Relaxed crystal structures

EuAuGe (Imm2), relaxed in r2SCAN:
{"group": "Imm2", "cell": {"a": 4.591, "b": 7.389, "c": 7.874}, "sites": [["Eu", "2a", 0, 0, 0], ["Eu", "2b", 0, 0.5, 0.0731], ["Au", "4d", 0, 0.2178, 0.3711], ["Ge", "4d", 0, 0.3116, 0.7025]]}

ScCuC (F-43m), relaxed in r2SCAN:
{"group": "F-43m", "cell": {"a": 5.292}, "sites": [["Sc", "4b", 0.5, 0.5, 0.5], ["C", "4c", 0.25, 0.25, 0.25], ["Cu", "4a", 0, 0, 0]]}
